Relaxed structures: P-3m1 CaI2(0001) on Pnma BaI2(001)

8 cells of CaI2(0001) on 3 of BaI2(001), with [11-20] along [100]; the film is strained by +2.3% and −0.6% in the plane and −1.2% along its normal. The learned potential PET-MAD placed the film on the substrate, for up to three pairs of terminations. DFT then relaxed up to 6 Å on each side of the interface, with the rest of the substrate held and the rest of the film rigid, and the same atoms of each slab alone.

The interface (24 Ba, 24 Ca and 96 I atoms), relaxed in r2SCAN+rVV10:
144
Lattice="0 8.8954 0 -15.8553 0 0 0 0 53.76" pbc="T T F"
I -11.901 8.767 6.762
I -6.616 8.767 6.762
I -1.331 8.767 6.762
I -14.539 3.152 7.569
I -9.254 3.152 7.569
I -3.969 3.152 7.569
Ba -14.544 6.72 7.62
Ba -9.259 6.72 7.62
Ba -3.974 6.72 7.62
I -11.901 5.596 9.426
I -6.616 5.596 9.426
I -1.331 5.596 9.426
Ba -11.904 2.142 9.722
Ba -6.619 2.142 9.722
Ba -1.334 2.142 9.722
I -14.537 8.65 10.468
I -9.252 8.65 10.468
I -3.967 8.65 10.468
I -14.534 4.21 12.161
I -9.249 4.21 12.161
I -3.964 4.21 12.161
Ba -11.891 6.655 12.677
Ba -6.606 6.655 12.677
Ba -1.321 6.655 12.677
I -11.891 1.275 13.21
I -6.606 1.275 13.21
I -1.321 1.275 13.21
I -14.534 7.62 14.706
I -9.249 7.62 14.706
I -3.964 7.62 14.706
Ba -14.534 2.24 15.238
Ba -9.249 2.24 15.238
Ba -3.964 2.24 15.238
I -11.891 4.686 15.755
I -6.606 4.686 15.755
I -1.321 4.686 15.755
I -11.891 0.238 17.509
I -6.606 0.238 17.509
I -1.321 0.238 17.509
Ba -14.534 6.688 18.026
Ba -9.249 6.688 18.026
Ba -3.964 6.688 18.026
I -14.534 3.173 18.558
I -9.249 3.173 18.558
I -3.964 3.173 18.558
I -11.891 5.723 20.054
I -6.606 5.723 20.054
I -1.321 5.723 20.054
Ba -11.891 2.208 20.587
Ba -6.606 2.208 20.587
Ba -1.321 2.208 20.587
I -14.534 8.657 21.103
I -9.249 8.657 21.103
I -3.964 8.657 21.103
I -14.556 4.173 22.784
I -9.23 4.16 22.764
I -3.963 4.169 22.812
Ba -11.899 6.607 23.464
Ba -6.612 6.57 23.508
Ba -1.311 6.578 23.52
I -11.911 1.126 23.832
I -6.582 1.12 23.842
I -1.338 1.127 23.852
Ba -9.239 2.194 25.647
Ba -14.552 2.219 25.68
Ba -3.972 2.219 25.714
I -14.531 7.598 25.74
I -9.26 7.591 25.686
I -3.962 7.556 25.666
I -11.871 4.353 26.172
I -6.637 4.33 26.372
I -1.329 4.336 26.377
I -8.234 1.979 29.564
I -0.128 2.009 29.64
I -4.106 4.208 29.57
I -8.19 6.479 29.605
I -4.155 8.737 29.569
I -0.118 6.446 29.668
I -12.064 8.698 29.66
I -12.119 4.214 29.884
Ca -6.788 4.252 31.245
Ca -2.781 6.468 31.287
Ca -6.796 8.662 31.314
Ca -2.822 2.014 31.375
Ca -14.686 8.659 31.412
Ca -10.778 1.987 31.52
Ca -14.733 4.254 31.52
Ca -10.726 6.473 31.452
I -5.415 6.447 33.032
I -5.489 2.026 33.051
I -9.317 4.228 33.147
I -1.545 4.242 33.149
I -1.502 8.679 33.112
I -13.419 1.972 33.238
I -13.353 6.494 33.226
I -9.345 8.679 33.182
I -8.043 2.008 36.596
I -0.116 2.008 36.596
I -12.007 4.232 36.596
I -4.08 4.232 36.596
I -8.043 6.456 36.596
I -0.116 6.456 36.596
I -12.007 8.68 36.596
I -4.08 8.68 36.596
Ca -10.67 2.008 38.356
Ca -2.742 2.008 38.356
Ca -14.633 4.232 38.356
Ca -6.706 4.232 38.356
Ca -10.67 6.456 38.356
Ca -2.742 6.456 38.356
Ca -14.633 8.68 38.356
Ca -6.706 8.68 38.356
I -13.297 2.008 40.116
I -5.37 2.008 40.116
I -9.334 4.232 40.116
I -1.406 4.232 40.116
I -13.297 6.456 40.116
I -5.37 6.456 40.116
I -9.334 8.68 40.116
I -1.406 8.68 40.116
I -7.99 2.005 43.562
I -0.063 2.005 43.562
I -11.954 4.229 43.562
I -4.027 4.229 43.562
I -7.99 6.453 43.562
I -0.063 6.453 43.562
I -11.954 8.677 43.562
I -4.027 8.677 43.562
Ca -10.615 2.002 45.324
Ca -2.688 2.002 45.324
Ca -14.579 4.226 45.324
Ca -6.651 4.226 45.324
Ca -10.615 6.45 45.324
Ca -2.688 6.45 45.324
Ca -14.579 8.674 45.324
Ca -6.651 8.674 45.324
I -13.24 2.004 47.076
I -5.313 2.004 47.076
I -9.277 4.228 47.076
I -1.349 4.228 47.076
I -13.24 6.452 47.076
I -5.313 6.452 47.076
I -9.277 8.675 47.076
I -1.349 8.675 47.076

The strained slab of P-3m1 CaI2(0001) alone (24 Ca and 48 I atoms), relaxed in r2SCAN+rVV10:
72
Lattice="0 8.8954 0 -15.8553 0 0 0 0 30.72" pbc="T T F"
I -4.164 4.219 6.646
I -8.124 6.45 6.647
I -4.16 8.67 6.647
I -8.128 2.003 6.655
I -0.192 1.994 6.657
I -12.088 4.226 6.657
I -0.194 6.442 6.654
I -12.085 8.676 6.655
Ca -10.75 2.003 8.412
Ca -2.82 1.997 8.403
Ca -14.709 4.219 8.41
Ca -6.785 4.226 8.406
Ca -10.746 6.449 8.406
Ca -2.823 6.443 8.399
Ca -14.709 8.666 8.408
Ca -6.785 8.673 8.402
I -13.374 1.996 10.171
I -5.446 2 10.162
I -9.4 4.226 10.165
I -1.481 4.222 10.163
I -13.369 6.442 10.168
I -5.443 6.457 10.162
I -9.405 8.675 10.165
I -1.482 8.667 10.161
I -8.048 1.996 13.594
I -0.12 1.996 13.594
I -12.012 4.22 13.594
I -4.084 4.22 13.594
I -8.048 6.444 13.594
I -0.12 6.444 13.594
I -12.012 8.668 13.594
I -4.084 8.668 13.594
Ca -10.674 1.996 15.354
Ca -2.746 1.996 15.354
Ca -14.638 4.22 15.354
Ca -6.71 4.22 15.354
Ca -10.674 6.444 15.354
Ca -2.746 6.444 15.354
Ca -14.638 8.668 15.354
Ca -6.71 8.668 15.354
I -13.302 1.996 17.114
I -5.374 1.996 17.114
I -9.338 4.22 17.114
I -1.41 4.22 17.114
I -13.302 6.444 17.114
I -5.374 6.444 17.114
I -9.338 8.668 17.114
I -1.41 8.668 17.114
I -7.995 1.993 20.56
I -0.067 1.993 20.56
I -11.959 4.217 20.56
I -4.031 4.217 20.56
I -7.995 6.441 20.56
I -0.067 6.441 20.56
I -11.959 8.665 20.56
I -4.031 8.665 20.56
Ca -10.62 1.991 22.322
Ca -2.692 1.991 22.322
Ca -14.584 4.215 22.322
Ca -6.656 4.215 22.322
Ca -10.62 6.438 22.322
Ca -2.692 6.438 22.322
Ca -14.584 8.662 22.322
Ca -6.656 8.662 22.322
I -13.245 1.992 24.074
I -5.317 1.992 24.074
I -9.281 4.216 24.074
I -1.353 4.216 24.074
I -13.245 6.44 24.074
I -5.317 6.44 24.074
I -9.281 8.664 24.074
I -1.353 8.664 24.074
